Relaxed surfaces of Pb8LiRb7O12 (P1)

Miller indices refer to the conventional cell with roughly a = 8.6 Å, b = 8.7 Å, c = 8.7 Å, alpha = 89.9°, beta = 89.7°, gamma = 90.3°. A slab's termination, or an adsorbate's site, needn't be the most stable one. Unless it was free, the lattice is the bulk crystal's, which may come from another functional.

A (100) slab (2 Li, 24 O, 16 Pb and 14 Rb atoms), relaxed in r2SCAN with the first 28 atoms held:
56
Lattice="8.8053 0 0 -0.0101 8.8269 0 0 0 31.5045" pbc="T T F"
Rb 4.285 4.326 12.323
Rb 0.164 4.38 12.319
O 2.385 6.801 12.395
Li 0.479 7.43 12.423
O 2.185 2.321 12.466
Rb 4.287 0.209 12.569
O 0.037 6.74 14.18
O 6.468 0.08 14.519
Pb 2.27 2.172 14.619
Pb 6.591 2.232 14.593
Pb 2.197 6.73 14.576
Pb 6.679 6.777 14.556
O 4.425 2.528 14.683
O 2.424 0.009 14.919
Rb 8.718 0 16.586
Rb 4.643 0.215 16.698
O 6.744 6.66 16.745
O 6.928 2.316 16.758
Rb 4.64 4.363 16.899
Rb 8.71 4.568 16.861
O 2.204 4.513 18.725
O 4.484 2.176 18.892
Pb 6.66 2.321 18.927
Pb 2.209 6.677 18.867
Pb 6.716 6.674 18.929
Pb 2.307 2.316 18.952
O 6.738 4.507 19.136
O 0.063 6.964 19.262
Rb 4.926 0.192 8.036
O 6.928 2.11 8.344
Rb 8.528 8.715 8.304
Rb 4.816 4.335 8.369
Rb 8.435 4.511 8.363
O 6.53 6.776 8.38
O 2.183 4.447 10.003
O 4.383 2.036 10.128
Pb 2.182 6.609 10.238
Pb 2.237 2.244 10.312
Pb 6.588 2.209 10.438
O 6.643 4.426 10.543
Pb 6.623 6.636 10.494
O 0.045 6.913 10.618
Rb 0.16 4.561 21.007
O 2.423 6.888 21.027
Li 0.558 7.678 20.957
O 2.093 2.385 21.08
Rb 4.458 0.288 21.189
Rb 4.313 4.273 21.175
O 0.113 7.405 22.736
Pb 1.947 2.059 23.205
Pb 2.203 6.809 23.219
O 6.181 0.124 23.341
O 4.027 2.554 23.417
O 2.885 0.02 23.559
Pb 7.969 8.491 24.294
Pb 4.647 0.944 24.711

A (100) slab (2 Li, 24 O, 16 Pb and 14 Rb atoms), relaxed in r2SCAN with the first 28 atoms held:
56
Lattice="8.8053 0 0 -0.0101 8.8269 0 0 0 31.5597" pbc="T T F"
O 2.165 4.437 12.495
Pb 2.17 6.601 12.637
O 4.444 2.1 12.661
Pb 2.267 2.24 12.722
Pb 6.621 2.245 12.697
Pb 6.676 6.598 12.699
O 6.699 4.431 12.906
O 0.024 6.887 13.032
Rb 4.285 4.326 14.729
Rb 0.164 4.38 14.725
O 2.385 6.801 14.801
Li 0.479 7.43 14.829
O 2.185 2.321 14.872
Rb 4.287 0.209 14.974
O 0.037 6.74 16.586
O 6.468 0.08 16.924
Pb 2.27 2.172 17.024
Pb 6.591 2.232 16.999
Pb 2.197 6.73 16.982
Pb 6.679 6.777 16.962
O 4.425 2.528 17.088
O 2.424 0.009 17.324
Rb 8.718 0 18.991
Rb 4.643 0.215 19.104
O 6.928 2.316 19.164
O 6.744 6.66 19.151
Rb 4.64 4.363 19.304
Rb 8.71 4.568 19.266
Pb 0.469 8.187 7.126
Pb 3.012 1.788 7.212
O 7.311 0.074 8.115
Pb 6.786 2.217 8.346
O 1.922 0.459 8.445
Pb 6.666 6.737 8.38
O 4.582 2.09 8.549
O 0.022 6.57 8.479
Rb 4.454 0.134 10.419
O 6.947 2.231 10.519
Rb 8.74 4.593 10.55
O 6.476 6.662 10.536
Rb 4.608 4.222 10.615
Rb 8.791 8.756 10.574
O 2.218 4.492 21.086
Pb 2.261 6.665 21.056
Pb 2.311 2.255 21.252
Pb 6.745 6.703 21.332
O 4.543 2.161 21.407
Pb 6.699 2.339 21.35
O 6.781 4.536 21.632
O 0.09 7.077 21.558
Li 0.927 7.937 22.99
Rb 4.113 4.451 23.24
O 2.49 6.983 23.156
O 2.109 2.246 23.33
Rb 0.439 4.514 23.308
Rb 4.038 0.369 23.675

A (001) slab (2 Li, 24 O, 16 Pb and 14 Rb atoms), relaxed in r2SCAN with the first 28 atoms held:
56
Lattice="8.6361 0 0 -0.0778 8.8266 0 0 0 31.6364" pbc="T T F"
Rb 4.218 0.123 12.362
Rb 4.455 4.385 12.358
O 6.878 2.01 12.508
O 1.795 2.189 12.504
Rb 8.549 4.532 12.638
Li 0.046 1.484 12.956
O 6.329 4.459 14.649
Pb 2.2 2.205 14.663
Pb 6.491 2.296 14.656
O 0.052 6.595 14.656
Pb 6.537 6.657 14.748
Pb 2.203 6.763 14.731
O 2.563 0.102 14.881
O 0.021 2.115 14.861
Rb 8.572 4.592 16.759
Rb 0.145 8.711 16.755
O 2.28 6.411 16.886
O 6.486 6.8 16.925
Rb 4.513 4.595 17.092
Rb 4.276 8.741 17.092
O 2.181 0.033 18.926
Pb 2.201 2.163 19.146
Pb 2.198 6.709 19.052
Pb 6.533 6.657 19.102
O 4.389 2.299 19.2
Pb 6.573 2.305 19.162
O 6.761 4.473 19.181
O 4.365 6.644 19.379
Rb 0.166 8.426 7.981
Rb 8.462 4.788 8.105
O 2.033 6.361 8.331
O 6.595 6.845 8.33
Rb 4.245 8.445 8.321
Rb 4.407 4.803 8.448
O 2.108 0.086 10.004
Pb 2.156 2.191 10.335
O 4.348 2.307 10.339
Pb 6.533 2.28 10.354
O 6.736 4.435 10.351
Pb 2.098 6.747 10.419
Pb 6.527 6.673 10.444
O 4.315 6.669 10.577
Rb 4.175 0.047 21.217
Rb 4.579 4.377 21.207
O 6.936 1.916 21.286
O 1.787 2.287 21.294
Rb -0.014 4.714 21.474
Li 0.108 1.356 21.625
O 6.647 4.218 23.325
Pb 6.539 2.025 23.432
Pb 2.177 2.214 23.442
O 2.499 0.089 23.455
O 8.379 6.751 23.524
O 0.045 1.463 23.615
Pb 0.739 8.363 24.684
Pb 7.039 5.7 24.752

A (010) slab (2 Li, 24 O, 16 Pb and 14 Rb atoms), relaxed in r2SCAN with the first 28 atoms held:
56
Lattice="8.6361 0 0 -0.0402 8.8053 0 0 0 31.642" pbc="T T F"
Rb 4.337 0.134 12.456
O 6.603 2.116 12.536
O 6.171 6.648 12.527
Rb 8.391 8.66 12.603
Rb 4.355 4.205 12.66
Rb 8.414 4.538 12.657
O 2.122 4.409 14.476
O 4.207 1.916 14.706
Pb 6.375 2.193 14.72
Pb 6.379 6.547 14.725
O 8.529 6.639 14.664
Pb 2.039 2.243 14.772
Pb 2.045 6.564 14.832
O 6.328 4.37 14.865
Rb 4.118 4.201 16.807
Rb -0.013 4.537 16.777
O 1.945 2.366 16.923
Rb 4.022 0.125 17.021
O 2.327 6.411 16.997
Li 8.446 8.335 18.381
O 6.642 8.782 18.908
O 8.421 6.428 19.01
Pb 1.965 2.144 19.053
Pb 1.964 6.627 19.1
O 1.559 8.785 19.087
O 4.154 2.09 19.189
Pb 6.337 2.128 19.194
Pb 6.255 6.634 19.191
Rb 0.399 4.665 7.941
Rb 3.432 0.083 8.066
Rb 4.078 4.109 8.147
O 1.943 2.477 8.31
O 2.555 6.274 8.492
Li 8.592 8.306 9.65
O 8.487 6.384 10.146
O 6.801 8.778 10.116
O 4.271 2.081 10.313
Pb 6.429 2.109 10.344
Pb 6.335 6.652 10.346
O 1.663 8.768 10.32
Pb 2.03 2.171 10.369
Pb 2.063 6.581 10.493
Rb 4.16 4.2 21.345
Rb 4.196 0.207 21.355
O 6.621 2.146 21.373
Rb 8.483 4.527 21.409
O 6.035 6.635 21.378
Rb 8.332 8.589 21.428
O 8.35 6.431 23.37
O 4.244 2.039 23.454
Pb 6.405 2.259 23.523
O 2.306 4.718 23.513
Pb 6.148 6.566 23.554
O 5.704 4.409 23.764
Pb 3.785 3.649 24.811
Pb 1.158 5.948 24.792

A (110) slab (2 Li, 24 O, 16 Pb and 14 Rb atoms), relaxed in r2SCAN with the first 21 atoms held:
56
Lattice="8.8053 0 0 0.0293 12.4032 0 0 0 28.1411" pbc="T T F"
O 0.047 5.749 12.199
Pb 6.69 6.038 12.443
Rb 4.643 9.155 12.404
Rb 4.295 2.724 12.547
Rb 0.174 2.76 12.506
Pb 2.207 6.018 12.49
Rb 8.718 8.922 12.473
Pb 6.66 12.219 12.537
O 4.484 12.089 12.613
Pb 2.307 12.232 12.558
O 2.195 1.384 14.045
O 6.754 7.478 14.096
O 4.435 3.076 15.492
Pb 6.601 2.801 15.634
Rb 8.72 6.056 15.636
Pb 2.219 8.968 15.607
Rb 4.327 12.342 15.589
Pb 2.28 2.776 15.694
Pb 6.726 9.008 15.653
O 0.073 9.448 15.691
Rb 4.65 5.936 15.805
O 6.574 1.418 8.32
Rb 8.578 0.129 9.343
Rb 4.403 6.199 9.442
O 4.341 9.322 9.435
Pb 2.148 2.901 9.454
Pb 6.581 9.143 9.457
Rb 4.7 12.374 9.521
Pb 6.653 3.015 9.569
O 0.072 3.352 9.74
Pb 2.291 9.251 9.669
Li 0.475 4.985 10.504
O 2.454 4.673 10.833
O 2.195 1.241 10.892
O 6.469 7.53 10.917
O 6.93 10.697 10.918
O 2.361 7.82 11.213
O 6.672 1.623 11.403
Li 0.632 11.085 16.482
O 2.194 7.259 16.873
O 6.974 4.316 17.128
O 2.471 10.641 17.053
O 6.419 1.255 17.284
O 6.769 7.628 17.32
O 2.454 1.443 17.447
O 0.051 11.934 18.103
Pb 6.773 11.823 18.196
Rb 8.793 2.61 18.491
Rb 4.535 2.98 18.534
O 4.536 5.775 18.587
Pb 2.221 12.085 18.642
Pb 6.654 5.904 18.682
Rb 0.263 8.833 18.744
Pb 2.311 5.923 18.757
Rb 4.259 8.706 18.812
O 2.204 7.56 19.955
